Tetragonal FrNa2TaO4 from first principles

FrNa2TaO4 was built from FrK2TaO4 (I-42m; itself a constructed crystal) by replacing K by Na.

Structure relaxed by HSE06 in our DFT code. Relaxed separately: r2SCAN (our DFT code), the machine-learned potential PET-MAD-S 1.6 and MS1 (VASP).

Computing times, on virtual CPUs of a shared Intel Xeon server
Method | k-points | One run
HSE06 (our DFT code) | 5×5×5 | 2.2 min on 2 CPUs
r2SCAN (our DFT code) | 5×5×5 | 52 s on 1 CPU
MS1 (VASP) | 5×5×5 | not given
mBJ (VASP) | 5×5×5 | not given
HISS (our DFT code) | 3×3×3 | 2.3 min on 1 CPU
HSE06+BSE (VASP) | 5×5×5 | not given
PET-MAD-S 1.6 | n/a | under 1 s on 1 CPU
One run is the wall time to compute the 8-atom cell from scratch, at fixed geometry with those k-points, plus any analysis of its bands, orbitals and charges, which differs between methods. Semilocal runs correct the energies, forces and stresses of HISS (our DFT code) for a coarse k-mesh, and a single run's time leaves them out. The time of a method with +BSE in its name includes its semilocal bands and screening, but not the run whose gap it borrows.

MS1 is a meta-GGA “made simple”, with one fitted parameter. MS1 typically makes a semiconductor's gap 0.6 eV too narrow.

data_FrNa2TaO4
_symmetry_space_group_name_H-M 'I-42m'
_symmetry_Int_Tables_number 121
_cell_length_a 6.062
_cell_length_b 6.062
_cell_length_c 8.187
_cell_angle_alpha 90
_cell_angle_beta 90
_cell_angle_gamma 90
loop_
_atom_site_label
_atom_site_fract_x
_atom_site_fract_y
_atom_site_fract_z
O1 0.1746 0.1746 0.3662
Na1 0 0.5 0.25
Ta1 0 0 0.5
Fr1 0 0 0

Ta has 4 O at 1.85 Å.

At 0 K, HSE06 finds no imaginary vibration at the zone centre, though PET-MAD-S 1.6 finds it unstable against strain.

Property | HSE06 | r2SCAN | PET-MAD-S 1.6 | MS1
Band gap (eV) | 4.85 | 3.97 | n/a | 3.88
Formation energy (eV/atom) | −2.247 | −2.396 | n/a | −2.298
Volume per atom (Å³) | 18.80 | 18.53 | 18.95 | 18.79
Harmonic-mean electron mass (m_e) | n/a | 0.491 | n/a | 0.487
Highest TO phonon at Γ (cm⁻¹) | 846 | 832 | 834 | n/a

In HSE06 the gap is direct. mBJ in the program VASP disagrees on the band gap, giving 6.17 eV. Excitons were added by the Bethe-Salpeter equation (HSE06+BSE, in VASP), on r2SCAN bands moved rigidly to the gap of HSE06. In tests, such excitons' binding energies lay 10 to 90% above those of published calculations. The ions are held still. In a polar crystal their screening weakens the real binding, at times severalfold if it is well under 1 eV. The equation's k-mesh and limited bands can put its refractive index 5% off, or 10% near the absorption edge. HSE06's gap is often 1 to 3 eV too narrow in a wide-gap crystal, and about 1 eV in a thin film, which puts the excitons too low by as much, and an index up to 15% too high. In HSE06+BSE, the lowest direct exciton's binding energy is 0.84 eV and the mean refractive index at 589 nm is 1.80. The binding energy counts from the smallest direct gap, and that exciton is dark or weak.